Relaxed surfaces of Lu2MoO6 (C2/c)

Miller indices refer to the conventional cell with roughly a = 16.2 Å, b = 10.8 Å, c = 5.3 Å, beta = 108.9°. A slab's termination, or an adsorbate's site, needn't be the most stable one. Unless it was free, the lattice is the bulk crystal's, which may come from another functional.

A (110) slab (16 Lu, 8 Mo and 48 O atoms), relaxed in r2SCAN+U:
72
Lattice="5.2576 0 0 2.5919 9.4014 0 0 0 36.3038" pbc="T T F"
O 1.006 3.083 7.677
O 2.833 4.782 8.885
Mo 1.796 3.334 9.14
O 2.668 1.81 9.501
O 5.613 3.574 10.345
O 5.645 7.204 10.259
Lu 4.172 5.319 10.53
Lu 3.95 1.875 11.301
O 3.038 3.788 11.352
O 7.301 9.083 11.678
Mo 6.46 7.446 11.775
O 2.729 6.455 11.87
O 5.468 5.602 12.337
Lu 1.409 3.813 12.756
O 5.341 2.139 12.862
O 2.683 1.726 13.041
O 5.211 8.002 13.02
Lu 1.127 0.299 13.383
Lu 4.22 5.999 14.097
O 2.738 4.46 14.328
O 2.675 7.807 14.27
Lu 3.983 2.519 14.658
O 5.342 4.189 14.71
O 5.273 0.753 15.204
O 2.692 0.015 15.308
Mo 6.713 8.338 15.534
O 5.883 6.745 15.569
Lu 1.538 4.524 16.203
O 2.563 2.566 16.386
O 3.263 6.122 16.492
Lu 1.32 0.88 16.959
O 5.14 2.718 17.126
O 7.364 8.562 17.181
O 4.737 8.22 17.748
O 5.329 5.264 17.943
Mo 4.083 6.58 18.014
Mo 3.767 2.821 18.29
O 2.521 4.138 18.36
O 3.113 1.181 18.555
O 0.485 0.84 19.122
O 2.709 6.684 19.177
Lu 6.53 8.521 19.344
O 4.587 3.28 19.812
O 5.287 6.835 19.918
Lu 6.312 4.878 20.1
O 1.966 2.656 20.735
Mo 1.136 1.063 20.77
O 5.157 9.386 20.996
O 2.577 8.649 21.1
O 2.507 5.213 21.594
Lu 3.867 6.882 21.646
O 5.174 1.594 22.034
O 5.112 4.941 21.975
Lu 3.63 3.402 22.206
Lu 6.723 9.102 22.921
O 2.639 1.399 23.284
O 5.167 7.675 23.263
O 2.508 7.262 23.442
Lu 6.44 5.589 23.548
O 2.382 3.799 23.966
O 5.12 2.946 24.434
Mo 1.39 1.956 24.529
O 0.548 0.319 24.626
O 4.811 5.613 24.952
Lu 3.9 7.526 25.003
Lu 3.678 4.082 25.773
O 2.205 2.197 26.045
O 2.236 5.828 25.958
O 5.181 7.592 26.803
Mo 6.054 6.068 27.164
O 5.016 4.62 27.419
O 6.844 6.319 28.627

A (42-1) slab (32 Lu, 16 Mo and 96 O atoms), relaxed in r2SCAN+U:
144
Lattice="9.772 0 0 -3.1695 14.7826 0 0 0 28.043" pbc="T T F"
O 5.203 9.316 7.615
O 0.686 14.283 7.946
O 3.212 12.332 8.37
O 0.288 6.184 8.487
O 5.999 12.036 8.619
O 1.584 2.382 8.699
O 7.086 3.826 8.677
O -0.466 9.825 8.934
O 5.012 14.709 8.916
O 6.738 7.412 8.959
O 4.393 2.045 9.072
O 3.744 4.616 9.078
Mo 5.307 8.779 9.206
Mo 4.594 12.926 9.216
Lu -0.554 4.356 9.252
O 4.293 7.21 9.398
Lu 2.221 6.351 9.474
Lu -0.919 7.733 9.471
Lu 1.606 10.2 9.516
Mo 3.028 3.026 9.575
Lu 6.02 5.473 9.637
Lu -1.808 11.291 9.59
Mo 0.817 14.065 9.615
Lu 0.393 0.723 9.684
Lu 6.702 1.979 9.656
O 0.456 12.283 9.748
O 3.886 9.806 10.003
O 8.878 2.32 10.131
O 2.488 14.665 10.074
O 2.5 0.174 10.224
O 1.292 8.14 10.15
O 6.657 9.71 10.171
O 1.448 4.551 10.348
O 8.083 5.575 10.469
O 6.816 13.425 10.649
O 5.647 3.466 11.044
O 4.191 12.596 10.952
O 2.916 2.661 11.348
O 1.621 10.406 11.538
O -1.167 7.954 11.62
O 2.969 6.448 11.74
O -1.523 11.409 11.675
O 7.294 1.384 11.81
O 5.716 6.171 11.845
O 0.523 1.044 11.883
O 0.921 13.87 12.052
Lu 3.775 10.53 12.199
Mo 8.898 2.092 12.336
O -0.356 3.795 12.292
Lu 0.974 8.349 12.346
O 5.293 8.73 12.263
Mo 6.724 12.955 12.389
Lu 3.036 14.104 12.44
Lu 1.827 4.532 12.454
Lu 8.185 5.943 12.542
Lu 2.792 0.688 12.595
Mo 4.415 7.173 12.586
Lu 7.475 9.522 12.562
O 5.95 11.354 12.738
Lu 0.415 11.817 12.671
Mo 5.401 3.252 12.825
O 4.915 1.528 12.941
O 0.548 6.254 13.028
O 5.442 13.965 13.105
O 7.027 3.961 13.241
O 4.021 4.304 13.218
O 3.001 8.68 13.231
O 2.679 12.089 13.243
O -1.587 13.581 13.219
O -0.269 9.697 13.485
O 1.641 2.592 13.735
O 7.158 7.5 13.955
O 8.648 1.829 14.088
O 4.393 6.736 14.308
O 3.133 14.414 14.558
O 3.033 0.649 14.812
O 2.013 5.024 14.825
O -0.992 5.368 14.802
O 4.451 10.53 14.824
O 0.186 12.022 14.8
O 7.195 10.146 14.938
O 5.486 3.074 15.015
O 1.12 7.801 15.102
Mo 0.633 6.076 15.218
O 6.687 12.757 15.305
Lu 3.242 8.641 15.448
Lu 2.45 12.295 15.372
Mo 1.619 2.155 15.457
Lu 7.621 3.386 15.501
Lu 5.162 14.59 15.481
Lu 4.207 4.797 15.589
Lu -0.172 10.008 15.603
Lu 5.06 0.98 15.697
Mo 6.908 7.237 15.707
Mo 5.913 11.157 15.655
O 0.741 0.599 15.78
O 6.39 5.534 15.751
Lu -0.91 13.581 15.844
O 1.943 10.242 15.991
O 0.318 3.158 16.198
O -1.26 7.945 16.233
O 5.511 8.285 16.16
O 3.065 2.88 16.303
O 7.201 1.374 16.423
O 4.387 12.703 16.368
O 1.243 13.706 16.505
O 3.118 6.668 16.695
O 0.387 5.863 16.999
O -1.327 11.516 17.091
O 5.821 10.687 17.394
O 7.722 3.754 17.574
O 4.586 4.778 17.695
O 3.534 9.155 17.819
O 4.742 1.189 17.893
O 6.927 7.008 17.912
O 5.98 14.401 17.872
O 0.376 9.446 17.969
O -1.021 14.306 18.04
O 2.408 11.828 18.295
Lu 0.014 3.855 18.406
Lu -0.668 7.35 18.387
Lu 5.641 8.606 18.359
Mo 2.048 10.047 18.428
Mo 3.006 6.303 18.468
Lu 4.673 12.821 18.453
Lu 1.259 13.911 18.527
Lu 6.953 1.596 18.572
O 1.741 2.119 18.645
Lu 3.813 2.977 18.569
Mo 0.727 0.549 18.837
Lu 6.588 4.973 18.791
Mo -1.73 11.185 18.827
O 2.29 4.713 18.965
O 1.641 7.284 18.971
O 9.068 1.916 19.084
O 7.625 9.402 19.127
O 3.33 14.286 19.109
O 4.45 6.947 19.344
O -1.052 5.503 19.366
O 6.638 12.075 19.424
O 5.746 3.145 19.556
O -0.348 11.779 19.673
O 2.179 9.829 20.097
O 0.831 0.012 20.428

A (221) slab (32 Lu, 16 Mo and 96 O atoms), relaxed in r2SCAN+U:
144
Lattice="9.7521 0 0 3.2554 14.7639 0 0 0 28.0874" pbc="T T F"
O 2.705 7.285 7.743
O 8.475 2.129 7.753
O 4.618 9.69 8.49
O 9.89 4.778 8.718
O 9.964 7.51 8.698
O 3.662 4.981 8.757
O 2.688 1.763 8.887
O 6.133 2.699 8.896
O 7.365 6.331 8.919
O 4.931 12.559 8.892
O 8.78 13.967 8.916
O 12.051 11.327 8.995
Mo 3.087 6.9 9.334
Mo 8.051 2.338 9.381
Mo 9.104 6.18 9.449
Mo 4.056 11.064 9.407
Lu 4.701 1.106 9.475
Lu 2.032 3.726 9.484
Lu 5.673 4.756 9.477
Lu 1.366 0.292 9.695
O 4.888 7.047 9.67
Lu 6.433 8.575 9.712
Lu 10.611 13.179 9.65
Lu 10.234 9.528 9.806
Lu 7.343 12.474 9.752
O 9.326 11.491 9.929
O 9.882 2.178 9.999
O 7.547 0.761 10.171
O 6.264 10.632 10.227
O 7.789 3.986 10.298
O 2.429 8.42 10.254
O 6.451 14.339 10.312
O 1.982 5.815 10.431
O 8.408 8.554 10.4
O 3.049 13.513 10.605
O 4.219 3.32 10.749
O 3.859 10.679 11.192
O 9.191 6.064 11.277
O 5.075 0.99 11.617
O 5.841 5.391 11.637
O 1.785 3.426 11.714
O 10.54 13.349 11.769
O 1.436 0.761 11.88
O 6.081 8.327 11.872
O 10.366 9.845 11.875
O 7.437 12.471 11.923
O 8.639 2.263 12.349
O 3.69 7.078 12.401
Lu 5.971 10.811 12.407
Mo 2.991 13.089 12.393
Lu 6.74 14.439 12.449
Lu 7.011 0.647 12.467
Mo 0.663 2.268 12.544
Mo 4.467 3 12.493
Lu 7.941 4.564 12.488
Lu 2.519 9.122 12.517
Lu 9.369 11.637 12.507
Lu 8.779 8.224 12.604
O 4.747 12.847 12.638
Lu 1.764 5.635 12.673
Mo 5.45 6.813 12.653
O 6.206 3.024 12.836
O 10.78 7.567 13.131
O 7.836 10.122 13.179
O 12.028 11.64 13.167
O 3.764 4.432 13.307
O 7.446 6.573 13.312
O 9.899 4.276 13.394
O 12.295 14.522 13.366
O 3.563 1.757 13.461
O 4.55 9.444 13.651
O 8.842 14.063 13.818
O 0.954 1.86 14.27
O 5.246 6.479 14.437
O 6.232 14.166 14.627
O 7.253 1.401 14.721
O 9.648 11.647 14.693
O 2.35 9.35 14.776
O 6.031 11.492 14.781
O 7.52 4.283 14.92
O 1.959 5.801 14.909
O 8.768 8.356 14.957
O 3.59 12.899 15.252
O 5.049 3.076 15.45
Mo 4.346 9.11 15.434
Lu 8.032 10.288 15.415
Lu 10.769 7.699 15.484
Mo 9.132 13.656 15.543
Lu 9.281 0.513 15.621
Lu 3.055 1.485 15.638
Lu 10.179 4.286 15.58
Lu 7.277 6.801 15.57
Lu 11.607 11.359 15.6
Mo 5.329 12.923 15.594
Mo 6.804 2.835 15.694
Lu 3.825 5.113 15.68
O 6.105 8.845 15.686
O 10.909 13.66 15.738
O 5.104 0.399 16.208
O 2.358 3.452 16.165
O 9.182 6.079 16.212
O 3.715 7.596 16.216
O 9.008 2.574 16.319
O 8.01 12.497 16.373
O 1.465 0.169 16.47
O 3.954 10.532 16.45
O 10.356 9.86 16.81
O 5.937 5.244 16.895
O 5.577 12.604 17.338
O 6.747 2.41 17.482
O 11.139 7.37 17.687
O 7.813 10.108 17.657
O 3.345 1.584 17.776
O 7.367 7.503 17.834
O 11.759 11.937 17.789
O 8.746 0.398 17.917
O 3.532 5.291 17.861
O 9.666 13.745 18.089
O 10.221 4.432 18.159
Lu 2.453 3.449 18.336
Lu 9.314 6.395 18.282
Lu 5.174 0.868 18.392
Lu 8.936 2.744 18.437
Lu 3.363 7.348 18.375
O 4.907 8.876 18.417
Lu 1.839 0.053 18.613
Mo 10.444 9.743 18.638
Lu 4.123 11.167 18.611
Lu 7.764 12.197 18.604
Mo 5.739 4.86 18.68
Mo 11.497 13.585 18.706
Mo 6.708 9.024 18.753
O 7.496 4.596 19.093
O 1.016 1.956 19.171
O 4.865 3.364 19.195
O 2.43 9.592 19.169
O 3.663 13.224 19.191
O 7.107 14.16 19.2
O 6.134 10.943 19.331
O 9.584 8.413 19.39
O 9.658 11.145 19.37
O 5.178 6.233 19.598
O 7.09 8.638 20.344
O 11.072 13.794 20.334

A (100) slab (16 Lu, 8 Mo and 48 O atoms), relaxed in r2SCAN+U:
72
Lattice="5.2576 0 0 0 10.8629 0 0 0 30.2281" pbc="T T F"
O 3.387 0.439 7.614
O 0.758 10.424 7.614
O 5.072 2.615 7.771
O 2.443 8.248 7.771
Mo 4.108 1.46 8.75
Mo 1.479 9.403 8.75
Lu 1.117 3.942 8.969
Lu 3.745 6.921 8.969
O 2.692 2.388 9.496
O 0.064 8.475 9.496
O 2.624 5.259 9.721
O 5.252 5.603 9.721
O 4.892 0.389 10.024
O 2.263 10.474 10.024
O 0.147 2.93 10.425
O 2.776 7.933 10.425
Lu 1.392 1.389 11.259
Lu 3.907 4.282 11.264
Lu 1.278 6.581 11.264
Lu 4.021 9.474 11.259
O 2.634 2.876 12.336
O 0.005 7.986 12.336
O 3.157 0.32 12.52
O 0.528 10.543 12.52
O 0.027 5.212 12.621
O 2.656 5.651 12.621
O 5.221 2.349 13
O 2.592 8.514 13
Mo 3.809 1.502 13.698
Mo 1.181 9.36 13.698
Lu 1.488 4.138 13.789
Lu 4.117 6.725 13.789
O 2.535 2.228 14.769
O 5.163 8.635 14.769
O 4.587 0.532 14.997
O 1.958 10.331 14.997
O 3.263 4.9 15.231
O 0.634 5.963 15.231
O 0.057 3.203 15.459
O 2.686 7.66 15.459
Lu 1.104 1.293 16.439
Lu 3.733 9.57 16.439
Mo 4.04 3.929 16.53
Mo 1.411 6.934 16.53
O 2.629 3.082 17.228
O 0 7.781 17.228
O 2.565 0.22 17.608
O 5.194 10.643 17.608
O 4.692 5.112 17.708
O 2.064 5.751 17.708
O 5.216 2.555 17.892
O 2.587 8.308 17.892
Lu 3.942 1.149 18.965
Lu 1.2 4.043 18.969
Lu 3.829 6.82 18.969
Lu 1.313 9.714 18.965
O 2.444 2.501 19.803
O 5.073 8.362 19.803
O 2.958 5.043 20.205
O 0.329 5.82 20.205
O 5.226 0.172 20.507
O 2.597 10.691 20.507
O 5.157 3.044 20.732
O 2.528 7.819 20.732
Lu 1.475 1.49 21.259
Lu 4.104 9.373 21.259
Mo 3.742 3.972 21.479
Mo 1.113 6.891 21.479
O 2.778 2.816 22.457
O 0.149 8.047 22.457
O 4.462 4.992 22.614
O 1.834 5.871 22.614
